Relaxed point defects in Ga2ZnGeN4 (Pmn21)

Each is one defect in a periodic cell, named by the atoms that it adds and removes. Nearby atoms may have rearranged, and its site needn't be the most stable one. Unless it was free, the lattice is the bulk crystal's, which may come from another functional.

N in place of one Zn atom (Ga16Ge8N33Zn7, charge +1), loosely relaxed in r2SCAN+rVV10:
64
Lattice="6.3802 5.4665 -5.1752 6.3802 -5.4665 -5.1752 -6.3802 5.4665 -5.1752" pbc="T T T"
N 6.383 4.634 -13.502
Ga 4.784 3.689 -12.917
Ga 7.981 3.688 -12.918
N 6.383 0.971 -11.091
N 1.828 3.595 -11.034
N 4.751 3.625 -10.974
N 8.018 3.625 -10.975
N 1.668 9.059 -10.989
N 3.187 0.832 -10.895
N 9.58 0.836 -10.896
N 3.213 6.309 -10.917
Ga 1.591 1.83 -10.371
Ge 3.241 4.526 -10.354
Ga 4.79 1.792 -10.334
Ga 7.976 1.792 -10.334
Zn 6.383 4.583 -10.336
Ga 1.677 7.269 -10.279
N 0.001 4.863 -10.177
N 0 4.818 -8.704
N 3.198 -1.005 -8.501
N 9.567 -1.004 -8.503
N 3.224 4.473 -8.483
N -1.497 1.838 -8.43
N 1.502 1.837 -8.43
N -1.543 7.33 -8.37
N 1.547 7.328 -8.371
N 6.383 -0.901 -8.316
N 4.905 1.781 -8.347
N 7.859 1.782 -8.347
N 6.383 4.617 -8.308
Ga -1.625 3.651 -7.85
Ga 1.629 3.652 -7.852
Ge 0.002 0.943 -7.772
Zn 3.183 0.891 -7.775
Zn 9.582 0.892 -7.776
Ga 4.811 3.63 -7.754
Ga 7.953 3.63 -7.753
Ge 0.001 6.518 -7.774
Ga 4.777 -1.834 -7.744
Ga 7.99 -1.835 -7.745
Ge 6.382 0.827 -7.711
Zn 3.223 6.372 -7.744
N 6.383 -4.463 -5.91
N 4.567 -1.863 -5.853
N 0.003 1.004 -5.908
N -1.658 3.662 -5.9
N 1.663 3.664 -5.901
N 4.716 3.594 -5.815
N 3.171 0.843 -5.742
N 6.38 0.741 -5.604
Ga 4.797 -3.635 -5.195
Ge 3.144 -0.939 -5.177
Ga -1.577 1.836 -5.204
Ga 1.581 1.837 -5.204
Ge -3.187 4.517 -5.193
Ge 3.193 4.519 -5.194
Zn 0.002 4.555 -5.175
Zn 6.382 4.574 -5.177
Ga 4.707 1.805 -5.104
N 3.161 -0.994 -3.306
N -1.505 1.825 -3.263
N 1.509 1.825 -3.264
Ge 0.003 0.94 -2.605
Zn 3.161 0.906 -2.567

N in place of one Zn atom (Ga16Ge8N33Zn7, charge +3), loosely relaxed in r2SCAN+rVV10:
64
Lattice="6.3802 5.4665 -5.1752 6.3802 -5.4665 -5.1752 -6.3802 5.4665 -5.1752" pbc="T T T"
N 6.347 4.632 -13.483
Ga 4.753 3.665 -12.942
Ga 7.958 3.707 -12.91
N 6.364 0.974 -11.155
N 4.608 3.613 -11.002
N 7.995 3.631 -10.977
N 1.645 9.115 -11.015
N 9.57 0.812 -10.885
N 3.133 0.909 -10.897
N 3.246 6.36 -10.924
N 1.415 4.032 -10.843
Ga 7.974 1.793 -10.374
Zn 6.355 4.568 -10.351
Ga 1.51 1.783 -10.3
Ga 4.769 1.795 -10.346
Ge 3.269 4.636 -10.282
Ga 1.743 7.361 -10.302
N 0.542 4.929 -10.224
N 0.337 4.821 -8.923
N 3.166 -0.986 -8.496
N 9.524 -1.025 -8.472
N 6.322 -0.881 -8.392
N -1.506 1.81 -8.429
N 1.497 1.821 -8.402
N 4.904 1.793 -8.358
N 7.873 1.801 -8.387
N 3.244 4.485 -8.449
N -1.533 7.293 -8.407
N 1.566 7.345 -8.404
N 6.357 4.638 -8.329
Ga 7.888 -1.777 -7.815
Ge 6.402 0.84 -7.805
Zn 3.195 0.886 -7.756
Zn 9.558 0.866 -7.79
Ga 1.693 3.603 -7.801
Ga 7.908 3.652 -7.783
Ge 0.024 6.524 -7.838
Ga 4.737 -1.824 -7.727
Ge -0.014 0.935 -7.735
Ga -1.865 3.492 -7.734
Ga 4.828 3.628 -7.732
Zn 3.227 6.394 -7.712
N 6.357 -4.454 -5.895
N 0.001 1.008 -5.876
N 1.659 3.643 -5.879
N -1.716 3.688 -5.863
N 4.625 -1.851 -5.846
N 4.711 3.562 -5.798
N 6.531 0.643 -5.716
N 3.169 0.823 -5.734
Ga 4.764 -3.611 -5.204
Ge 3.174 -0.972 -5.201
Ga 1.592 1.82 -5.168
Ga -1.549 1.867 -5.156
Ge 3.184 4.503 -5.183
Ge -3.234 4.577 -5.17
Zn -0.014 4.563 -5.248
Zn 6.35 4.57 -5.157
Ga 4.713 1.75 -5.128
N 3.139 -0.98 -3.316
N -1.514 1.838 -3.242
N 1.502 1.858 -3.197
Ge -0.017 0.949 -2.588
Zn 3.162 0.906 -2.574

N in place of one Zn atom (Ga16Ge8N33Zn7, charge -1), loosely relaxed in r2SCAN+rVV10:
64
Lattice="6.3802 5.4665 -5.1752 6.3802 -5.4665 -5.1752 -6.3802 5.4665 -5.1752" pbc="T T T"
N 6.383 4.617 -13.514
Ga 4.782 3.659 -12.948
Ga 7.988 3.665 -12.948
N 6.384 1.003 -11.106
N 1.804 3.604 -11.027
N 4.732 3.664 -11.008
N 8.009 3.669 -11.006
N 1.713 9.133 -11.007
N 9.571 0.846 -10.915
N 3.192 0.862 -10.923
N 3.207 6.322 -10.913
Ga 4.782 1.833 -10.382
Ga 7.988 1.833 -10.383
Ga 1.576 1.861 -10.352
Ge 3.204 4.539 -10.356
Ga 1.596 7.28 -10.382
Zn 6.376 4.584 -10.346
N -0.019 4.218 -9.679
N 3.201 -0.997 -8.502
N 9.562 -1.006 -8.485
N 4.867 1.835 -8.452
N 7.903 1.833 -8.453
N 3.192 4.462 -8.477
N -1.516 1.783 -8.41
N 1.526 1.783 -8.409
N 0.032 4.544 -8.38
N -1.517 7.299 -8.433
N 1.535 7.308 -8.433
N 6.381 -0.824 -8.338
N 6.384 4.629 -8.316
Ga 4.804 -1.798 -7.752
Ge 0.005 0.92 -7.762
Zn 3.219 0.885 -7.775
Zn 9.551 0.884 -7.773
Ge 6.384 0.963 -7.762
Ga 4.802 3.642 -7.756
Ga 7.968 3.642 -7.764
Ge 0.012 6.445 -7.805
Zn 3.208 6.376 -7.758
Ga 7.95 -1.791 -7.731
Ga -1.654 3.563 -7.749
Ga 1.668 3.561 -7.734
N 6.388 1.255 -5.987
N 6.383 -4.463 -5.891
N 4.511 -1.912 -5.907
N 0.004 1.02 -5.896
N 1.677 3.643 -5.818
N -1.669 3.654 -5.832
N 4.676 3.66 -5.821
N 3.181 0.851 -5.738
Ga 4.808 -3.607 -5.181
Ge 3.176 -0.936 -5.194
Ga -1.593 1.823 -5.174
Ga 1.602 1.819 -5.164
Ga 4.797 1.802 -5.205
Ge 3.187 4.549 -5.173
Ge -3.183 4.56 -5.186
Zn 0.004 4.583 -5.18
Zn 6.383 4.557 -5.195
N 3.202 -1.006 -3.312
N -1.496 1.83 -3.247
N 1.507 1.836 -3.232
Ge 0.004 0.944 -2.582
Zn 3.187 0.904 -2.593

N in place of one Zn atom (Ga16Ge8N33Zn7, charge -3), loosely relaxed in r2SCAN+rVV10:
64
Lattice="6.3802 5.4665 -5.1752 6.3802 -5.4665 -5.1752 -6.3802 5.4665 -5.1752" pbc="T T T"
N 6.336 4.592 -13.472
Ga 4.729 3.656 -12.949
Ga 7.956 3.652 -12.932
N 1.706 4.212 -11.174
N 6.366 1.104 -11.044
N 4.712 3.663 -11.011
N 8.02 3.677 -10.993
N 1.684 9.114 -10.967
N 3.201 0.813 -10.919
N 9.573 0.887 -10.9
N 3.279 6.473 -10.927
Ge 3.271 4.689 -10.406
Ga 1.58 7.237 -10.364
Ga 4.749 1.847 -10.337
Ga 7.984 1.852 -10.349
Zn 6.375 4.561 -10.322
Ga 1.551 1.558 -10.244
N 1.129 3.316 -10.216
N 3.184 -1.023 -8.47
N 9.559 -0.953 -8.524
N 3.208 4.527 -8.54
N 6.324 -0.803 -8.408
N -1.488 1.841 -8.397
N 4.835 1.834 -8.414
N 7.877 1.835 -8.415
N -1.548 7.316 -8.4
N 1.489 7.302 -8.413
N 1.518 1.632 -8.278
Ga 1.46 3.628 -8.289
N 6.359 4.609 -8.31
N -0.092 4.691 -8.126
Ga 7.932 -1.718 -7.801
Zn 9.571 0.941 -7.787
Ga -1.601 3.683 -7.777
Ga 4.735 3.652 -7.759
Ga 4.805 -1.786 -7.709
Ge -0.034 0.897 -7.688
Zn 3.219 0.864 -7.694
Ge 6.362 0.943 -7.737
Ga 7.941 3.637 -7.726
Ge -0.031 6.424 -7.747
Zn 3.173 6.386 -7.744
N 6.319 -4.629 -5.888
N 6.351 1.217 -5.949
N 1.669 3.651 -5.9
N 4.599 -1.846 -5.846
N -0.014 0.998 -5.82
N 4.635 3.629 -5.83
N -1.676 3.669 -5.815
N 3.171 0.84 -5.676
Zn 0.028 4.615 -5.298
Ga 4.866 -3.576 -5.173
Ge 3.189 -0.95 -5.163
Ga 4.771 1.795 -5.168
Ga 1.599 1.878 -5.195
Ge -3.175 4.508 -5.158
Zn 6.323 4.457 -5.157
Ge 3.137 4.552 -5.23
Ga -1.552 1.9 -5.124
N 3.139 -1.012 -3.286
N -1.502 1.844 -3.196
N 1.486 1.867 -3.202
Ge -0.01 0.926 -2.563
Zn 3.163 0.905 -2.598

N in place of one Zn atom (Ga16Ge8N33Zn7, charge +2, atomic moments summing to 0.8 μB), loosely relaxed in r2SCAN+rVV10:
64
Lattice="6.3802 5.4665 -5.1752 6.3802 -5.4665 -5.1752 -6.3802 5.4665 -5.1752" pbc="T T T"
N 6.354 4.632 -13.486
Ga 4.763 3.659 -12.934
Ga 7.964 3.691 -12.931
N 6.365 0.98 -11.132
N 4.6 3.622 -10.992
N 8.002 3.624 -10.988
N 1.654 9.098 -11.014
N 9.571 0.81 -10.883
N 3.128 0.919 -10.899
N 3.239 6.36 -10.922
N 1.424 3.967 -10.806
Ga 7.968 1.788 -10.357
Zn 6.339 4.57 -10.356
Ga 1.508 1.847 -10.315
Ga 4.771 1.8 -10.341
Ge 3.225 4.634 -10.281
Ga 1.699 7.317 -10.31
N 0.325 4.79 -10.242
N 0.142 4.714 -8.763
N 3.175 -0.989 -8.521
N 9.531 -1.016 -8.453
N 6.336 -0.874 -8.355
N -1.495 1.833 -8.428
N 1.503 1.835 -8.403
N 4.905 1.798 -8.354
N 7.873 1.795 -8.375
N 3.237 4.483 -8.441
N -1.516 7.291 -8.401
N 1.56 7.33 -8.399
N 6.379 4.63 -8.328
Ga -1.625 3.65 -7.883
Ga 4.743 -1.822 -7.757
Ga 7.901 -1.775 -7.759
Zn 3.185 0.892 -7.772
Ge 6.395 0.85 -7.761
Zn 9.588 0.904 -7.78
Ga 1.657 3.638 -7.797
Ga 7.957 3.647 -7.781
Ge 0.033 6.482 -7.825
Ge -0.005 0.942 -7.748
Ga 4.827 3.638 -7.735
Zn 3.227 6.393 -7.726
N 6.362 -4.452 -5.907
N 4.601 -1.864 -5.861
N 0.006 1.01 -5.883
N -1.681 3.712 -5.925
N 1.661 3.652 -5.864
N 4.72 3.564 -5.794
N 6.504 0.669 -5.688
N 3.172 0.834 -5.743
Ga 4.768 -3.638 -5.193
Ge 3.15 -0.951 -5.198
Ga 1.595 1.831 -5.168
Ga -1.56 1.888 -5.202
Ge 3.189 4.496 -5.166
Ge -3.215 4.569 -5.212
Zn -0.011 4.569 -5.206
Zn 6.37 4.576 -5.167
Ga 4.749 1.734 -5.134
N 3.167 -0.981 -3.327
N -1.508 1.841 -3.265
N 1.508 1.866 -3.198
Ge -0.011 0.947 -2.602
Zn 3.172 0.908 -2.582

N in place of one Zn atom (Ga16Ge8N33Zn7, charge +4, atomic moments summing to 0.7 μB), loosely relaxed in r2SCAN+rVV10:
64
Lattice="6.3802 5.4665 -5.1752 6.3802 -5.4665 -5.1752 -6.3802 5.4665 -5.1752" pbc="T T T"
N 6.354 4.634 -13.481
Ga 4.759 3.669 -12.942
Ga 7.959 3.703 -12.932
N 6.372 0.982 -11.142
N 4.629 3.616 -11
N 8.036 3.618 -10.989
N 1.646 9.112 -11.012
N 9.568 0.808 -10.888
N 3.137 0.918 -10.893
N 3.238 6.351 -10.927
N 1.408 4.005 -10.843
Ga 7.977 1.782 -10.36
Zn 6.352 4.571 -10.352
Ga 1.52 1.799 -10.296
Ga 4.775 1.796 -10.339
Ge 3.284 4.632 -10.28
Ga 1.743 7.357 -10.301
Zn -0.018 10.039 -10.331
N 0.527 4.913 -10.225
N 0.287 4.791 -8.902
N 3.164 -0.981 -8.508
N 9.529 -1.019 -8.469
N 3.241 4.486 -8.45
N 6.331 -0.873 -8.377
N -1.496 1.815 -8.423
N 1.502 1.822 -8.399
N 4.905 1.796 -8.352
N 7.881 1.801 -8.384
N -1.529 7.296 -8.402
N 1.563 7.336 -8.404
N 6.367 4.642 -8.334
Ga 4.745 -1.819 -7.837
Ga 7.9 -1.775 -7.809
Zn 3.193 0.893 -7.765
Ge 6.403 0.855 -7.803
Zn 9.564 0.868 -7.781
Ga 1.686 3.608 -7.8
Ga 7.909 3.649 -7.772
Ge 0.021 6.523 -7.825
Ge 0.002 0.934 -7.728
Ga -1.834 3.507 -7.734
Ga 4.83 3.632 -7.735
Zn -3.216 6.397 -7.735
Zn 3.219 6.387 -7.721
N 6.366 -4.444 -5.897
N 4.483 -1.93 -5.91
N 0.009 1.003 -5.871
N -1.71 3.687 -5.86
N 1.661 3.653 -5.879
N 4.721 3.575 -5.8
N 6.515 0.639 -5.717
N 3.179 0.845 -5.736
Ga 4.766 -3.704 -5.17
Ga 1.587 1.842 -5.164
Ga -1.552 1.857 -5.168
Ge 3.187 4.494 -5.178
Ge -3.234 4.584 -5.188
Zn -0.01 4.566 -5.246
Ge 3.108 -0.902 -5.149
Ga 4.728 1.772 -5.122
N 3.147 -0.969 -3.296
N -1.517 1.83 -3.247
N 1.504 1.863 -3.199
Ge -0.01 0.952 -2.593

N in place of one Zn atom (Ga16Ge8N33Zn7, charge -2, atomic moments summing to 0.7 μB), loosely relaxed in r2SCAN+rVV10:
64
Lattice="6.3802 5.4665 -5.1752 6.3802 -5.4665 -5.1752 -6.3802 5.4665 -5.1752" pbc="T T T"
N 6.337 4.603 -13.478
Ga 4.736 3.653 -12.957
Ga 7.956 3.658 -12.931
N 1.794 4.068 -11.157
N 6.342 1.099 -11.051
N 4.698 3.683 -11.015
N 8.03 3.674 -10.994
N 1.676 9.133 -10.977
N 3.146 0.857 -10.904
N 9.541 0.864 -10.901
N 3.261 6.482 -10.929
Ga 7.959 1.851 -10.352
Ge 3.316 4.734 -10.355
Ga 1.571 7.275 -10.357
Ga 4.73 1.859 -10.342
Zn 6.385 4.569 -10.336
Ga 1.468 1.524 -10.221
N 1.209 3.358 -10.175
N 3.185 -1.018 -8.474
N 9.55 -0.966 -8.524
N 3.229 4.537 -8.509
N 6.339 -0.805 -8.394
N -1.501 1.84 -8.404
N 4.837 1.838 -8.416
N 7.875 1.84 -8.418
N -1.547 7.309 -8.402
N 1.487 7.308 -8.41
N 1.515 1.655 -8.282
N 6.368 4.612 -8.321
N -0.07 4.678 -8.163
Ga 1.513 3.644 -8.116
Ga 7.928 -1.751 -7.841
Zn 9.562 0.938 -7.792
Ga -1.593 3.689 -7.788
Ga 4.763 3.652 -7.752
Ge -0.03 6.416 -7.756
Ga 4.801 -1.785 -7.708
Ge -0.045 0.905 -7.695
Zn 3.22 0.863 -7.703
Ge 6.363 0.953 -7.744
Ga 7.954 3.647 -7.74
Zn 3.173 6.41 -7.741
N 6.279 -4.605 -5.905
N 6.375 1.145 -5.939
N 1.67 3.638 -5.926
N 4.622 -1.862 -5.837
N -0.026 1.01 -5.832
N 4.646 3.614 -5.826
N -1.686 3.698 -5.825
N 3.182 0.834 -5.689
Zn 0.023 4.619 -5.286
Ga 4.787 -3.613 -5.179
Ge 3.203 -0.953 -5.167
Ga 4.79 1.773 -5.17
Ga 1.602 1.853 -5.209
Ge -3.188 4.534 -5.161
Ge 3.141 4.532 -5.232
Zn 6.319 4.467 -5.161
Ga -1.561 1.927 -5.137
N 3.151 -1.002 -3.291
N -1.509 1.853 -3.211
N 1.481 1.853 -3.222
Ge -0.022 0.927 -2.586
Zn 3.161 0.908 -2.596

N in place of one Ga atom (Ga15Ge8N33Zn8, charge +2), loosely relaxed in r2SCAN+rVV10:
64
Lattice="6.3802 5.4665 -5.1752 6.3802 -5.4665 -5.1752 -6.3802 5.4665 -5.1752" pbc="T T T"
N 6.376 4.627 -13.502
Ga 4.788 3.656 -12.949
Ga 7.957 3.652 -12.909
N 6.329 1.005 -11.05
N 4.719 3.661 -11.002
N 8.045 3.657 -10.972
N 1.644 9.085 -11.004
N 9.633 0.857 -10.895
N 1.663 3.251 -10.891
N 3.152 6.238 -10.897
N 2.842 1.072 -10.828
N 1.599 1.847 -10.456
Zn 6.387 4.629 -10.354
Ga 7.981 1.819 -10.348
Ga 4.758 1.876 -10.32
Ge 3.216 4.46 -10.304
Ga 1.586 7.258 -10.325
Zn 0.029 10.048 -10.333
N 1.521 1.837 -8.667
N 3.165 -0.984 -8.468
N 9.547 -1.016 -8.458
N 3.206 4.461 -8.461
N 4.881 1.834 -8.398
N 7.892 1.826 -8.408
N -1.527 1.854 -8.4
N -1.521 7.287 -8.393
N 1.511 7.293 -8.382
N 6.4 -0.86 -8.29
N -0.01 4.624 -8.324
N 6.386 4.663 -8.278
Ga 7.966 -1.87 -7.782
Ga 4.777 -1.798 -7.773
Ge -0.015 0.946 -7.845
Zn 3.18 0.927 -7.817
Ge 6.393 0.93 -7.754
Zn 9.561 0.893 -7.763
Ga 7.974 3.647 -7.774
Ga 1.587 3.671 -7.823
Ge -0.007 6.405 -7.75
Zn 3.205 6.372 -7.758
Ga -1.613 3.684 -7.743
Ga 4.806 3.661 -7.733
N 0.006 1.072 -5.966
N 6.389 0.954 -5.878
N 1.684 3.653 -5.874
N 6.723 -4.281 -5.773
N 4.684 -1.808 -5.834
N 3.187 0.867 -5.784
N -1.762 3.722 -5.795
N 4.731 3.67 -5.794
Ge 3.178 -0.908 -5.177
Zn 6.353 -0.942 -5.162
Ga -1.619 1.828 -5.18
Ga 1.61 1.84 -5.226
Ga 4.79 1.811 -5.175
Ge 3.192 4.534 -5.172
Zn -0.004 4.563 -5.172
Ga 4.821 -3.584 -5.143
Ge -3.315 4.565 -5.137
N 3.181 -0.962 -3.293
N 1.539 1.83 -3.302
N -1.472 1.827 -3.203
Zn 3.169 0.937 -2.604
Ge 0.082 0.977 -2.596

N in place of one Ga atom (Ga15Ge8N33Zn8, charge -2), loosely relaxed in r2SCAN+rVV10:
64
Lattice="6.3802 5.4665 -5.1752 6.3802 -5.4665 -5.1752 -6.3802 5.4665 -5.1752" pbc="T T T"
N 6.388 4.64 -13.525
Ga 7.978 3.672 -12.951
Ga 4.807 3.658 -12.937
Zn 3.197 6.366 -12.93
N 6.43 1.021 -11.061
N 1.483 3.538 -11.084
N 3.339 0.759 -11.008
N 4.68 3.602 -10.999
N 8.054 3.669 -11
N 1.702 9.096 -10.99
N 9.633 0.891 -10.898
N 3.111 6.205 -10.906
Ga 4.758 1.766 -10.372
Ga 8.019 1.836 -10.359
Ge 3.093 4.381 -10.387
Zn 0.112 10.209 -10.386
N 0.963 2.303 -10.331
Zn 6.345 4.517 -10.305
Ga 1.594 7.277 -10.344
N 3.199 -1.019 -8.507
N 9.582 -0.996 -8.456
N 3.16 4.428 -8.511
N -1.502 1.812 -8.408
N 4.902 1.845 -8.42
N 7.904 1.83 -8.414
N -1.48 7.317 -8.42
N 1.523 7.295 -8.4
N 6.365 -0.836 -8.339
N -0.015 4.64 -8.321
N 6.382 4.637 -8.268
Ga 7.959 -1.873 -7.856
Ga 4.782 -1.82 -7.775
Zn 3.24 0.879 -7.825
Ge 6.392 0.939 -7.769
Ga 1.564 3.65 -7.752
Ga 4.776 3.662 -7.76
Zn 3.198 6.34 -7.76
Ge -0.008 0.931 -7.696
N 1.566 1.798 -7.682
Ga -1.59 3.635 -7.749
Ga 7.978 3.652 -7.747
Ge 0.004 6.415 -7.747
N 6.534 -4.209 -5.937
N 6.382 1.035 -5.903
N 4.669 -1.797 -5.846
N -0.118 0.895 -5.814
N -1.673 3.539 -5.814
N 4.749 3.724 -5.81
N 1.696 3.763 -5.783
N 3.283 0.844 -5.716
Ga 1.594 1.818 -5.464
Ga 4.874 -3.582 -5.174
Ge 3.194 -0.908 -5.168
Zn 6.322 -0.882 -5.172
Ga 4.808 1.869 -5.174
Ge -3.153 4.551 -5.213
Zn -0.026 4.569 -5.191
Ge 3.214 4.581 -5.152
Ga -1.665 1.727 -5.144
N 1.546 1.821 -3.412
N 3.192 -1.029 -3.306
N -1.513 1.812 -3.214
Zn 3.177 0.919 -2.596
Ge 0.084 0.996 -2.64

N in place of one Ga atom (Ga15Ge8N33Zn8, charge -4), loosely relaxed in r2SCAN+rVV10:
64
Lattice="6.3802 5.4665 -5.1752 6.3802 -5.4665 -5.1752 -6.3802 5.4665 -5.1752" pbc="T T T"
N 6.365 4.576 -13.496
Ga 4.75 3.646 -12.955
Ga 7.983 3.64 -12.955
N 1.635 3.842 -11.064
N 3.265 0.792 -10.982
N 6.373 1.075 -11.02
N 4.687 3.617 -11.024
N 8.078 3.631 -11.019
N 3.188 6.332 -10.98
N 1.696 9.08 -10.99
N 9.558 0.865 -10.882
Ga 4.698 1.793 -10.355
Ga 8.026 1.8 -10.354
Ge 3.207 4.555 -10.398
Ga 1.62 7.273 -10.354
Zn 6.376 4.464 -10.35
Zn -0.088 4.745 -10.273
N 1.071 2.968 -9.974
N 3.197 -1.048 -8.506
N 9.547 -1.004 -8.486
N 3.204 4.474 -8.533
N -1.389 1.849 -8.423
N 4.881 1.812 -8.412
N 7.902 1.811 -8.405
N 6.376 4.53 -8.371
N -1.531 7.31 -8.402
N 1.505 7.28 -8.412
N 6.367 -0.852 -8.349
N -0.085 4.724 -8.246
Ga 1.53 3.528 -8.101
Zn 9.638 0.925 -7.881
Ga 7.956 -1.901 -7.799
Ga 4.793 -1.848 -7.778
Zn 3.269 0.821 -7.769
Ge 6.392 0.92 -7.777
Ga 4.763 3.641 -7.753
Ge 0.006 0.864 -7.651
Ga 7.957 3.626 -7.746
Ga -1.588 3.657 -7.72
Zn 3.208 6.343 -7.676
Ge -0.027 6.455 -7.698
N 1.588 1.695 -7.638
N 4.738 -1.781 -5.859
N 6.375 1.098 -5.914
N 1.649 3.714 -5.877
N -0.133 0.871 -5.783
N -1.679 3.607 -5.803
N 4.639 3.604 -5.823
N 3.262 0.771 -5.677
Ga 1.585 1.816 -5.477
Ge 3.22 -0.992 -5.163
Ga -1.637 1.806 -5.156
Ga 4.753 1.823 -5.156
Zn 6.368 4.536 -5.185
Ge -3.19 4.573 -5.207
Zn 0.009 4.586 -5.225
Ge 3.139 4.575 -5.214
Ga 5.654 -3.334 -5.084
N 1.477 1.791 -3.384
N 3.177 -1.064 -3.296
N -1.543 1.815 -3.256
Ge -0.01 0.877 -2.658
Zn 3.113 0.901 -2.584
N -0.18 0.721 -0.909

N in place of one Ga atom (Ga15Ge8N33Zn8, charge +1, atomic moments summing to 0.8 μB), loosely relaxed in r2SCAN+rVV10:
64
Lattice="6.3802 5.4665 -5.1752 6.3802 -5.4665 -5.1752 -6.3802 5.4665 -5.1752" pbc="T T T"
N 6.374 4.646 -13.496
Ga 4.797 3.665 -12.942
Ga 7.956 3.67 -12.925
N 6.33 1.013 -11.053
N 1.677 3.26 -11.01
N 4.706 3.654 -10.998
N 8.053 3.657 -10.983
N 1.639 9.091 -11
N 9.654 0.869 -10.892
N 2.871 1.053 -10.944
N 3.131 6.23 -10.897
N 1.612 1.843 -10.659
Ga 7.989 1.821 -10.353
Ga 4.727 1.861 -10.337
Ge 3.182 4.438 -10.316
Zn 0.002 4.506 -10.348
Zn 6.376 4.596 -10.335
Ga 1.58 7.264 -10.327
Zn 0.035 10.092 -10.336
N 3.169 -0.979 -8.485
N 9.567 -1.001 -8.457
N 3.181 4.454 -8.465
N -1.507 1.844 -8.391
N 4.871 1.827 -8.408
N 7.89 1.824 -8.412
N -1.507 7.302 -8.401
N 1.511 7.3 -8.383
N 6.387 -0.852 -8.298
N -0.005 4.63 -8.326
N 6.376 4.647 -8.283
N 1.526 1.832 -8.247
Ga 7.97 -1.86 -7.829
Ga 4.772 -1.797 -7.773
Zn 3.182 0.919 -7.771
Ge 6.385 0.933 -7.762
Zn 9.569 0.902 -7.763
Ga 7.966 3.647 -7.77
Ga 1.575 3.653 -7.757
Ge -0.006 6.408 -7.753
Zn 3.196 6.364 -7.755
Ge 0.004 0.956 -7.744
Ga -1.604 3.674 -7.747
Ga 4.788 3.656 -7.746
N 6.75 -4.269 -5.874
N -0.05 1.032 -5.867
N 6.389 0.954 -5.884
N 4.697 -1.817 -5.832
N -1.767 3.717 -5.799
N 1.682 3.695 -5.81
N 4.735 3.678 -5.801
N 3.209 0.854 -5.735
Ga 1.599 1.839 -5.262
Ge 3.19 -0.921 -5.169
Ga -1.654 1.824 -5.157
Ga 4.797 1.819 -5.173
Ge 3.205 4.549 -5.158
Ge -3.316 4.594 -5.161
Zn -0.02 4.572 -5.165
Ga 4.876 -3.596 -5.14
N 3.181 -0.988 -3.294
N 1.536 1.831 -3.336
N -1.497 1.832 -3.201
Zn 3.176 0.929 -2.66
Ge 0.071 0.977 -2.642

N in place of one Ga atom (Ga15Ge8N33Zn8, charge -1, atomic moments summing to 0.7 μB), loosely relaxed in r2SCAN+rVV10:
64
Lattice="6.3802 5.4665 -5.1752 6.3802 -5.4665 -5.1752 -6.3802 5.4665 -5.1752" pbc="T T T"
N 6.38 4.638 -13.513
Ga 4.8 3.653 -12.933
Ga 7.975 3.673 -12.943
Zn 3.199 6.371 -12.928
N 6.424 1.018 -11.063
N 1.497 3.447 -11.098
N 3.308 0.774 -10.994
N 4.655 3.603 -10.995
N 8.053 3.667 -10.993
N 1.687 9.11 -10.986
N 9.635 0.879 -10.904
N 3.102 6.203 -10.901
N 1.149 2.198 -10.471
Ga 4.754 1.766 -10.369
Ga 8.012 1.834 -10.358
Ge 3.102 4.397 -10.358
Zn 0.093 10.179 -10.36
Zn 6.34 4.518 -10.3
Ga 1.59 7.288 -10.338
N 3.194 -1.017 -8.5
N 9.579 -0.993 -8.45
N 3.158 4.431 -8.495
N -1.491 1.819 -8.411
N 7.908 1.833 -8.413
N 4.905 1.851 -8.419
N -1.482 7.313 -8.417
N 1.522 7.297 -8.397
N 6.361 -0.834 -8.33
N -0.009 4.632 -8.335
N 6.384 4.65 -8.249
Ga 7.95 -1.871 -7.904
Ga 4.774 -1.812 -7.767
Zn 3.238 0.885 -7.825
Ge 6.394 0.945 -7.774
Ga 4.78 3.663 -7.753
Zn 3.191 6.345 -7.765
Ge 0.004 6.414 -7.751
Ge -0.011 0.926 -7.684
N 1.556 1.805 -7.713
Ga -1.593 3.642 -7.746
Ga 1.565 3.658 -7.727
Ga 7.982 3.656 -7.746
N 6.569 -4.123 -5.935
N 6.39 1.021 -5.903
N 4.676 -1.801 -5.829
N -0.12 0.899 -5.808
N -1.685 3.547 -5.813
N 4.75 3.72 -5.804
N 1.69 3.76 -5.77
N 3.283 0.844 -5.726
Ga 1.597 1.814 -5.472
Ga 4.817 -3.59 -5.163
Ge 3.189 -0.903 -5.162
Zn 6.315 -0.855 -5.184
Ga 4.806 1.86 -5.172
Ge -3.163 4.556 -5.205
Zn -0.037 4.569 -5.187
Ga -1.667 1.736 -5.142
Ge 3.213 4.572 -5.147
N 1.558 1.817 -3.424
N 3.192 -1.024 -3.302
N -1.517 1.82 -3.206
Ge 0.085 1.013 -2.673
Zn 3.184 0.914 -2.595
